Relaxed surfaces of Co2Fe3Ir3 (R-3m)

Miller indices refer to the conventional cell with roughly a = 8.3 Å, c = 5.1 Å. A slab's termination, or an adsorbate's site, needn't be the most stable one. Unless it was free, the lattice is the bulk crystal's, which may come from another functional.

A (11-20) slab (6 Co, 9 Fe and 9 Ir atoms, net moment 49.6 μB), relaxed in r2SCAN with the first 8 atoms held:
24
Lattice="5.1342 0 0 1.7114 4.8417 0 0 0 24.8026" pbc="T T F"
Fe 0 0 11.353
Ir 2.567 0 11.353
Co 0.856 2.421 11.353
Co 3.423 2.421 11.353
Fe 1.711 1.21 13.45
Ir 4.279 1.21 13.45
Ir 2.567 3.631 13.45
Fe 5.134 3.631 13.45
Co 0 0 7.134
Fe 3.423 2.421 7.06
Ir 0.856 2.421 7.271
Co 2.567 0 7.357
Ir 4.26 1.201 9.236
Ir 2.586 3.64 9.236
Fe 1.704 1.224 9.261
Fe 5.142 3.617 9.261
Co 2.567 0 15.534
Co 0 0 15.553
Ir 0.856 2.421 15.562
Fe 3.423 2.421 15.557
Ir 4.261 1.224 17.542
Ir 2.584 3.618 17.542
Fe 1.719 1.176 17.738
Fe 5.127 3.666 17.738

A (10-11) slab (6 Co, 9 Fe and 9 Ir atoms, net moment 49.7 μB), relaxed in r2SCAN with the first 8 atoms held:
24
Lattice="5.1353 0 0 -1.7121 4.8415 0 0 0 24.801" pbc="T T F"
Fe 0.001 0.001 11.352
Ir 2.568 0.001 11.352
Ir -0.856 2.421 11.352
Co 1.712 2.421 11.352
Co 0.857 1.211 13.449
Fe 3.424 1.211 13.449
Fe 0.001 3.632 13.449
Ir 2.568 3.632 13.449
Fe 1.723 2.437 7.078
Co 3.39 4.794 7.158
Ir 4.275 2.419 7.26
Ir 0.855 4.837 7.26
Ir 0.857 1.212 9.231
Fe 3.42 1.21 9.239
Fe 0 3.628 9.239
Co 2.569 3.634 9.25
Co 0.008 0.011 15.539
Fe 1.699 2.403 15.535
Ir 4.265 2.429 15.559
Ir 0.868 4.83 15.559
Co 2.555 3.613 17.429
Ir 0.876 1.239 17.532
Fe 3.442 1.203 17.731
Fe -0.013 3.646 17.731

A (10-10) slab (10 Co, 15 Fe and 15 Ir atoms, net moment 84.1 μB), relaxed in r2SCAN with the first 16 atoms held:
40
Lattice="5.1342 0 0 0 8.3861 0 0 0 25.2139" pbc="T T F"
Co 0 0 10.791
Co 2.567 0 10.791
Fe 0 4.193 10.791
Ir 2.567 4.193 10.791
Ir 0.856 2.097 12.002
Fe 3.423 2.097 12.002
Ir 0.856 6.29 12.002
Fe 3.423 6.29 12.002
Fe 1.711 0 13.212
Ir 4.279 0 13.212
Co 1.711 4.193 13.212
Co 4.279 4.193 13.212
Fe 0 2.097 14.423
Ir 2.567 2.097 14.423
Fe 0 6.29 14.423
Ir 2.567 6.29 14.423
Fe 5.048 2.184 7.191
Fe 5.048 6.202 7.191
Ir 2.451 2.155 7.347
Ir 2.451 6.231 7.347
Fe 3.405 0 8.228
Co 3.557 4.193 8.218
Ir 0.808 0 8.302
Co 0.893 4.193 8.446
Fe 1.698 2.064 9.606
Ir 4.277 2.105 9.588
Fe 1.698 6.322 9.606
Ir 4.277 6.281 9.588
Co 0.873 0 15.609
Co 3.447 0 15.605
Ir 0.922 4.193 15.586
Fe 3.474 4.193 15.618
Ir 4.305 2.09 16.87
Ir 4.305 6.296 16.87
Fe 1.686 2.107 16.973
Fe 1.686 6.279 16.973
Co 2.645 4.193 17.798
Ir 2.65 0 17.86
Co 0.064 4.193 17.884
Fe 0.127 0 17.967

A (21-31) slab (10 Co, 15 Fe and 15 Ir atoms, net moment 84.5 μB), relaxed in r2SCAN with the first 16 atoms held:
40
Lattice="5.1353 0 0 0.0011 8.3848 0 0 0 25.2133" pbc="T T F"
Ir 0.856 0 10.791
Fe 3.424 0 10.791
Ir 0.857 4.192 10.791
Co 3.424 4.192 10.791
Fe 0.001 2.096 12.001
Ir 2.568 2.096 12.001
Fe 0.001 6.288 12.001
Co 2.569 6.288 12.001
Fe 1.713 4.192 13.212
Ir 4.28 4.192 13.212
Co 1.713 8.384 13.212
Ir 4.281 8.384 13.212
Co 0.857 2.095 14.422
Fe 3.424 2.095 14.422
Ir 0.857 6.288 14.422
Fe 3.425 6.288 14.422
Fe 3.583 2.091 7.24
Fe 3.569 6.289 7.197
Ir 0.983 2.088 7.365
Co 0.965 6.321 7.493
Fe 5.13 4.197 8.23
Ir 2.602 4.216 8.318
Co 0.045 8.381 8.255
Ir 2.654 8.363 8.323
Fe 1.764 2.101 9.602
Co 4.305 2.084 9.595
Fe 1.782 6.282 9.643
Ir 4.336 6.295 9.588
Fe 5.131 0.018 15.618
Ir 2.56 4.202 15.62
Co 5.12 4.17 15.615
Ir 2.562 8.375 15.608
Co 4.282 6.289 16.798
Fe 1.713 2.096 16.938
Ir 4.229 2.099 16.884
Fe 1.78 6.287 16.99
Ir 0.802 4.207 17.88
Ir 0.776 8.367 17.878
Fe 3.382 4.268 18.023
Co 3.383 8.306 17.976

A (41-50) slab (14 Co, 21 Fe and 21 Ir atoms, net moment 117.2 μB), relaxed in r2SCAN with the first 20 atoms held:
56
Lattice="5.1342 0 0 1.7114 12.81 0 0 0 25.4138" pbc="T T F"
Co 0.856 0.915 11.122
Co 3.423 0.915 11.122
Fe 1.711 7.32 11.122
Ir 4.279 7.32 11.122
Fe 1.711 3.202 11.914
Ir 4.279 3.202 11.914
Ir 2.567 9.607 11.914
Fe 5.134 9.607 11.914
Co 2.567 5.49 12.707
Co 5.134 5.49 12.707
Fe 3.423 11.895 12.707
Ir 5.99 11.895 12.707
Ir 2.567 1.372 13.499
Fe 5.134 1.372 13.499
Fe 3.423 7.777 13.499
Ir 5.99 7.777 13.499
Ir 0.856 3.66 14.292
Fe 3.423 3.66 14.292
Co 1.711 10.065 14.292
Co 4.279 10.065 14.292
Fe 1.561 8.737 7.244
Ir 4.183 8.749 7.362
Fe 5.078 11.01 7.878
Co 1.669 4.593 8.126
Ir 2.473 10.973 8.066
Co 4.222 4.611 8.203
Fe 5.151 6.826 8.618
Fe 1.694 0.501 8.662
Ir 2.529 6.873 8.719
Ir 4.277 0.421 8.834
Fe 5.21 2.707 9.375
Ir 2.607 2.716 9.515
Co 5.937 9.141 9.571
Co 3.372 9.158 9.567
Fe 3.378 5.038 10.332
Fe 1.682 11.449 10.332
Ir 4.25 11.451 10.327
Ir 0.798 5.036 10.371
Ir 4.324 5.941 15.091
Fe 1.746 5.954 15.084
Fe 5.15 12.321 15.069
Ir 2.566 12.372 15.083
Co 4.294 1.841 15.84
Fe 5.185 8.267 15.841
Ir 2.607 8.243 15.87
Co 1.688 1.88 16.019
Ir 2.574 4.156 16.561
Fe 5.131 4.067 16.746
Ir 6.056 10.539 16.741
Fe 3.454 10.553 16.803
Ir 2.695 0.012 17.271
Co 0.879 6.435 17.275
Fe 0.092 0.089 17.431
Co 3.41 6.373 17.437
Ir 4.396 8.586 18.063
Fe 1.812 8.629 18.24

A (01-12) slab (10 Co, 15 Fe and 15 Ir atoms, net moment 84.3 μB), relaxed in r2SCAN with the first 16 atoms held:
40
Lattice="5.1353 0 0 0 8.3861 0 0 0 25.2116" pbc="T T F"
Co 0 0 10.791
Ir 2.568 0 10.791
Fe 0 4.193 10.791
Co 2.568 4.193 10.791
Ir 0.856 2.097 12.001
Fe 3.424 2.097 12.001
Ir 0.856 6.29 12.001
Fe 3.424 6.29 12.001
Fe 1.712 0 13.211
Co 4.28 0 13.211
Co 1.712 4.193 13.211
Ir 4.28 4.193 13.211
Fe 0.001 2.097 14.421
Ir 2.568 2.097 14.421
Fe 0.001 6.29 14.421
Ir 2.568 6.29 14.421
Fe 5.028 2.034 7.171
Fe 5.028 6.352 7.171
Ir 2.43 2.08 7.344
Ir 2.43 6.306 7.344
Fe 3.463 0 8.222
Ir 0.764 4.193 8.311
Co 3.356 4.193 8.275
Co 0.848 0 8.377
Fe 1.689 2.107 9.598
Ir 4.274 2.1 9.586
Fe 1.689 6.279 9.598
Ir 4.274 6.286 9.586
Ir 0.889 0 15.614
Co 3.471 0 15.562
Co 0.896 4.193 15.569
Fe 3.458 4.193 15.634
Ir 4.339 2.064 16.87
Ir 4.339 6.322 16.87
Fe 1.718 2.104 16.966
Fe 1.718 6.282 16.966
Co 2.635 0 17.718
Co 0.153 4.193 17.817
Ir 2.7 4.193 17.892
Fe 0.137 0 18.012

A (32-51) slab (14 Co, 21 Fe and 21 Ir atoms, net moment 117.5 μB), relaxed in r2SCAN with the first 20 atoms held:
56
Lattice="5.1353 0 0 -1.71 12.8076 0 0 0 25.4135" pbc="T T F"
Ir 0.856 0.457 11.122
Fe 3.424 0.457 11.122
Fe 0.001 6.861 11.122
Co 2.569 6.861 11.122
Fe 0.001 2.744 11.914
Ir 2.568 2.744 11.914
Ir -0.854 9.148 11.914
Co 1.713 9.148 11.914
Fe 1.713 5.031 12.707
Ir 4.28 5.031 12.707
Co 0.858 11.435 12.707
Fe 3.425 11.435 12.707
Co 1.712 0.914 13.499
Ir 4.28 0.914 13.499
Ir 0.857 7.318 13.499
Fe 3.425 7.318 13.499
Co 0.857 3.201 14.292
Fe 3.424 3.201 14.292
Fe 0.002 9.605 14.292
Ir 2.569 9.605 14.292
Fe 3.606 1.854 7.226
Ir 0.991 1.879 7.379
Fe 0.064 4.143 7.87
Fe 1.828 10.521 7.993
Ir 2.667 4.072 8.064
Co -0.777 10.606 8.275
Co -1.667 12.778 8.639
Fe 1.757 6.436 8.671
Ir 0.942 12.781 8.699
Ir -0.818 6.381 8.842
Fe 3.368 8.649 9.376
Ir 0.828 8.684 9.487
Fe 1.781 2.286 9.573
Co 4.342 2.267 9.562
Ir 0.882 4.579 10.323
Co 3.45 4.594 10.339
Ir 2.611 10.974 10.334
Fe 0.059 10.984 10.384
Co -0.01 5.472 15.075
Ir 2.565 5.503 15.071
Ir -0.902 11.895 15.093
Fe 1.672 11.899 15.067
Co -0.836 7.783 15.835
Fe -0.048 1.405 15.871
Ir 2.515 1.365 15.855
Fe 1.788 7.824 16.048
Ir 0.842 10.106 16.554
Ir 4.194 3.684 16.699
Co 3.426 10.043 16.7
Fe 1.68 3.678 16.77
Ir 0.787 5.935 17.29
Co 2.554 12.359 17.258
Fe 3.37 6.029 17.425
Fe -0.048 12.297 17.517
Ir 0.804 1.735 18.09
Co 3.385 1.707 18.153
